Relaxed structures: Mg3HgTe4

A uniaxial stress strained Mg3HgTe4 along [001]. Positive strain is tensile. The atoms and the rest of the lattice relaxed, so that the only stress is the imposed one.

Mg3HgTe4 (P-43m), relaxed in AM05 (SIESTA):
{"group": "P-43m", "cell": {"a": 6.479}, "sites": [["Hg", "1a", 0, 0, 0], ["Mg", "3c", 0, 0.5, 0.5], ["Te", "4e", 0.251, 0.251, 0.251]]}

Mg3HgTe4 (P-43m), -1.5% uniaxial strain along [001], relaxed in HSE06 (our DFT code):
{"group": "P-42m", "cell": {"a": 6.526, "c": 6.39}, "sites": [["Hg", "1a", 0, 0, 0], ["Mg", "1d", 0.5, 0.5, 0], ["Mg", "2f", 0, 0.5, 0.5], ["Te", "4n", 0.2533, 0.2533, 0.2536]]}

Mg3HgTe4 (P-43m), -1.5% uniaxial strain along [001], relaxed in PBEsol (our DFT code):
{"group": "P-42m", "cell": {"a": 6.495, "c": 6.358}, "sites": [["Hg", "1a", 0, 0, 0], ["Mg", "1d", 0.5, 0.5, 0], ["Mg", "2f", 0, 0.5, 0.5], ["Te", "4n", 0.2527, 0.2527, 0.253]]}

Mg3HgTe4 (P-43m), -1.5% uniaxial strain along [001], relaxed in r2SCAN (our DFT code):
{"group": "P-42m", "cell": {"a": 6.531, "c": 6.394}, "sites": [["Hg", "1a", 0, 0, 0], ["Mg", "1d", 0.5, 0.5, 0], ["Mg", "2f", 0, 0.5, 0.5], ["Te", "4n", 0.2538, 0.2538, 0.2541]]}

Mg3HgTe4 (P-43m), -1.5% uniaxial strain along [001], relaxed in r2SCAN+D3(BJ) (VASP):
{"group": "P-42m", "cell": {"a": 6.488, "c": 6.352}, "sites": [["Hg", "1a", 0, 0, 0], ["Mg", "1d", 0.5, 0.5, 0], ["Mg", "2f", 0, 0.5, 0.5], ["Te", "4n", 0.2542, 0.2542, 0.2546]]}

Mg3HgTe4 (P-43m), -1.5% uniaxial strain along [001], relaxed in AM05 (SIESTA):
{"group": "P-42m", "cell": {"a": 6.518, "c": 6.383}, "sites": [["Hg", "1a", 0, 0, 0], ["Mg", "1d", 0.5, 0.5, 0], ["Mg", "2f", 0, 0.5, 0.5], ["Te", "4n", 0.2509, 0.2509, 0.2511]]}

Mg3HgTe4 (P-43m), +1.5% uniaxial strain along [001], relaxed in HSE06 (our DFT code):
{"group": "P-42m", "cell": {"a": 6.449, "c": 6.585}, "sites": [["Hg", "1a", 0, 0, 0], ["Mg", "1d", 0.5, 0.5, 0], ["Mg", "2f", 0, 0.5, 0.5], ["Te", "4n", 0.2534, 0.2534, 0.2532]]}

Mg3HgTe4 (P-43m), +1.5% uniaxial strain along [001], relaxed in PBEsol (our DFT code):
{"group": "P-42m", "cell": {"a": 6.416, "c": 6.552}, "sites": [["Hg", "1a", 0, 0, 0], ["Mg", "1d", 0.5, 0.5, 0], ["Mg", "2f", 0, 0.5, 0.5], ["Te", "4n", 0.2529, 0.2529, 0.2525]]}

Mg3HgTe4 (P-43m), +1.5% uniaxial strain along [001], relaxed in r2SCAN (our DFT code):
{"group": "P-42m", "cell": {"a": 6.453, "c": 6.589}, "sites": [["Hg", "1a", 0, 0, 0], ["Mg", "1d", 0.5, 0.5, 0], ["Mg", "2f", 0, 0.5, 0.5], ["Te", "4n", 0.254, 0.254, 0.2537]]}

Mg3HgTe4 (P-43m), +1.5% uniaxial strain along [001], relaxed in r2SCAN+D3(BJ) (VASP):
{"group": "P-42m", "cell": {"a": 6.41, "c": 6.546}, "sites": [["Hg", "1a", 0, 0, 0], ["Mg", "1d", 0.5, 0.5, 0], ["Mg", "2f", 0, 0.5, 0.5], ["Te", "4n", 0.2544, 0.2544, 0.2541]]}

Mg3HgTe4 (P-43m), +1.5% uniaxial strain along [001], relaxed in AM05 (SIESTA):
{"group": "P-42m", "cell": {"a": 6.439, "c": 6.577}, "sites": [["Hg", "1a", 0, 0, 0], ["Mg", "1d", 0.5, 0.5, 0], ["Mg", "2f", 0, 0.5, 0.5], ["Te", "4n", 0.2509, 0.2509, 0.2507]]}

Mg3HgTe4 (P-43m), +3% uniaxial strain along [001], relaxed in HSE06 (our DFT code):
{"group": "P-42m", "cell": {"a": 6.412, "c": 6.682}, "sites": [["Hg", "1a", 0, 0, 0], ["Mg", "1d", 0.5, 0.5, 0], ["Mg", "2f", 0, 0.5, 0.5], ["Te", "4n", 0.2535, 0.2535, 0.253]]}

Mg3HgTe4 (P-43m), +3% uniaxial strain along [001], relaxed in PBEsol (our DFT code):
{"group": "P-42m", "cell": {"a": 6.378, "c": 6.649}, "sites": [["Hg", "1a", 0, 0, 0], ["Mg", "1d", 0.5, 0.5, 0], ["Mg", "2f", 0, 0.5, 0.5], ["Te", "4n", 0.2529, 0.2529, 0.2523]]}

Mg3HgTe4 (P-43m), +3% uniaxial strain along [001], relaxed in r2SCAN (our DFT code):
{"group": "P-42m", "cell": {"a": 6.415, "c": 6.686}, "sites": [["Hg", "1a", 0, 0, 0], ["Mg", "1d", 0.5, 0.5, 0], ["Mg", "2f", 0, 0.5, 0.5], ["Te", "4n", 0.2541, 0.2541, 0.2535]]}

Mg3HgTe4 (P-43m), +3% uniaxial strain along [001], relaxed in WC (GPAW):
{"group": "P-42m", "cell": {"a": 6.379, "c": 6.651}, "sites": [["Hg", "1a", 0, 0, 0], ["Mg", "1d", 0.5, 0.5, 0], ["Mg", "2f", 0, 0.5, 0.5], ["Te", "4n", 0.2531, 0.2531, 0.2525]]}

Mg3HgTe4 (P-43m), +3% uniaxial strain along [001], relaxed in r2SCAN+D3(BJ) (VASP):
{"group": "P-42m", "cell": {"a": 6.372, "c": 6.642}, "sites": [["Hg", "1a", 0, 0, 0], ["Mg", "1d", 0.5, 0.5, 0], ["Mg", "2f", 0, 0.5, 0.5], ["Te", "4n", 0.2545, 0.2545, 0.2539]]}

Mg3HgTe4 (P-43m), +3% uniaxial strain along [001], relaxed in AM05 (SIESTA):
{"group": "P-42m", "cell": {"a": 6.399, "c": 6.674}, "sites": [["Hg", "1a", 0, 0, 0], ["Mg", "1d", 0.5, 0.5, 0], ["Mg", "2f", 0, 0.5, 0.5], ["Te", "4n", 0.2509, 0.2509, 0.2507]]}

Mg3HgTe4 (P-43m), +3% uniaxial strain along [001], other dimensions held, relaxed in HSE06 (our DFT code):
{"group": "P-42m", "cell": {"a": 6.488, "c": 6.682}, "sites": [["Hg", "1a", 0, 0, 0], ["Mg", "1d", 0.5, 0.5, 0], ["Mg", "2f", 0, 0.5, 0.5], ["Te", "4n", 0.2533, 0.2533, 0.2529]]}

Mg3HgTe4 (P-43m), +3% uniaxial strain along [001], other dimensions held, relaxed in PBEsol (our DFT code):
{"group": "P-42m", "cell": {"a": 6.455, "c": 6.649}, "sites": [["Hg", "1a", 0, 0, 0], ["Mg", "1d", 0.5, 0.5, 0], ["Mg", "2f", 0, 0.5, 0.5], ["Te", "4n", 0.2526, 0.2526, 0.2522]]}

Mg3HgTe4 (P-43m), +3% uniaxial strain along [001], other dimensions held, relaxed in r2SCAN (our DFT code):
{"group": "P-42m", "cell": {"a": 6.492, "c": 6.686}, "sites": [["Hg", "1a", 0, 0, 0], ["Mg", "1d", 0.5, 0.5, 0], ["Mg", "2f", 0, 0.5, 0.5], ["Te", "4n", 0.2538, 0.2538, 0.2534]]}

Mg3HgTe4 (P-43m), +3% uniaxial strain along [001], other dimensions held, relaxed in r2SCAN+D3(BJ) (VASP):
{"group": "P-42m", "cell": {"a": 6.449, "c": 6.642}, "sites": [["Hg", "1a", 0, 0, 0], ["Mg", "1d", 0.5, 0.5, 0], ["Mg", "2f", 0, 0.5, 0.5], ["Te", "4n", 0.2543, 0.2543, 0.2538]]}

Mg3HgTe4 (P-43m), +3% uniaxial strain along [001], other dimensions held, relaxed in AM05 (SIESTA):
{"group": "P-42m", "cell": {"a": 6.48, "c": 6.674}, "sites": [["Hg", "1a", 0, 0, 0], ["Mg", "1d", 0.5, 0.5, 0], ["Mg", "2f", 0, 0.5, 0.5], ["Te", "4n", 0.2505, 0.2505, 0.2503]]}
